Relaxed structures from a DFT study of the aqueous half-reaction [RuF2(H2O)4]⁺ + e⁻ ⇌ [RuF2(H2O)4]

They can include metastable forms and fragments. Learned potentials proposed many of the starting structures.

A dissolved species (2 F, 8 H, 4 O and 1 Ru atoms, singlet), relaxed in B3LYP-D4 in a continuum of water:
15
pbc="F F F"
Ru 0.045 -0.387 -0.026
F -0.011 -1.868 1.422
F 0.408 -1.606 -1.662
O -0.409 0.847 1.702
O 2.149 -0.235 0.388
O -2.045 -0.665 -0.447
O 0.181 1.139 -1.564
H 0.284 1.488 1.933
H 2.372 -0.808 1.142
H -0.632 1.652 -1.703
H -2.527 0.156 -0.645
H -2.138 -1.208 -1.249
H 2.442 0.653 0.653
H 0.301 0.629 -2.386
H -0.42 0.213 2.442

A dissolved species (2 F, 8 H, 4 O and 1 Ru atoms, singlet), relaxed in B3LYP-D4 in a continuum of water:
15
pbc="F F F"
Ru -0.059 0.119 0.013
F -1.237 -0.627 1.576
F 1.127 0.857 -1.549
O 0.186 1.83 1.292
O -1.91 0.984 -0.658
O -0.366 -1.553 -1.298
O 1.81 -0.668 0.715
H 0.207 -1.434 -2.075
H 1.829 -1.633 0.827
H -0.257 1.635 2.136
H -2.611 0.664 -0.063
H -0.108 -2.412 -0.924
H 2.467 -0.48 0.022
H 1.109 2.017 1.531
H -2.185 0.699 -1.545

A dissolved species (2 F, 8 H, 4 O and 1 Ru atoms, singlet), relaxed in B3LYP-D4 in a continuum of water:
15
pbc="F F F"
Ru -0.084 0.318 -0.02
F -1.695 1.547 -0.458
F 1.292 1.811 0.391
O -1.539 -1.219 -0.512
O -0.798 0.334 2.005
O 0.572 0.353 -2.07
O 1.604 -0.937 0.522
H 0.991 -0.474 -2.363
H -1.756 -1.819 0.22
H 2.34 -0.314 0.658
H -0.156 0.703 2.634
H 1.252 1.036 -2.201
H 1.907 -1.536 -0.18
H -1.569 0.925 2.06
H -2.362 -0.728 -0.686

A dissolved species with 12 outer waters (2 F, 32 H, 16 O and 1 Ru atoms, singlet), relaxed in B3LYP-D4 in a continuum of water:
51
pbc="F F F"
Ru 0.008 -0.468 0.081
F -0.649 -1.749 1.646
F 0.517 -2.201 -1.077
O -0.499 1.268 1.247
O 2.008 -0.459 0.874
O -2.005 -0.479 -0.72
O 0.671 0.836 -1.511
H 0.33 1.675 1.604
H 2.034 -1.083 1.648
H -0.121 1.199 -1.975
H -2.083 0.227 -1.406
H -2.153 -1.341 -1.191
H 2.194 0.431 1.253
H 1.16 0.29 -2.181
H -1.04 0.961 2.026
O 0.15 5.072 -0.717
H -0.613 4.486 -0.495
H -0.061 5.439 -1.589
O 2.11 3.118 -0.751
H 1.634 2.324 -1.084
H 1.445 3.845 -0.796
O 1.609 -2.172 2.901
H 0.695 -2.136 2.519
H 1.96 -3.062 2.666
O -4.023 0.092 1.103
H -3.34 -0.107 0.42
H -4.335 0.984 0.888
O -1.897 -2.929 -1.828
H -0.934 -2.791 -1.645
H -1.972 -2.975 -2.793
O -1.811 3.247 -0.095
H -1.379 2.544 0.455
H -2.613 3.507 0.383
O 2.593 -4.644 2.112
H 3.562 -4.626 2.093
H 2.317 -4.601 1.161
O -2.015 -0.006 3.045
H -1.543 -0.776 2.634
H -2.834 0.068 2.505
O 1.682 -4.479 -0.449
H 2.372 -4.594 -1.12
H 1.266 -3.604 -0.656
O -1.779 1.706 -2.307
H -1.931 2.394 -1.612
H -2.167 2.035 -3.131
O 2.006 2.148 1.735
H 2.443 2.662 2.43
H 2.141 2.634 0.874
O 1.92 -1.047 -2.975
H 1.546 -1.229 -3.851
H 1.421 -1.631 -2.35
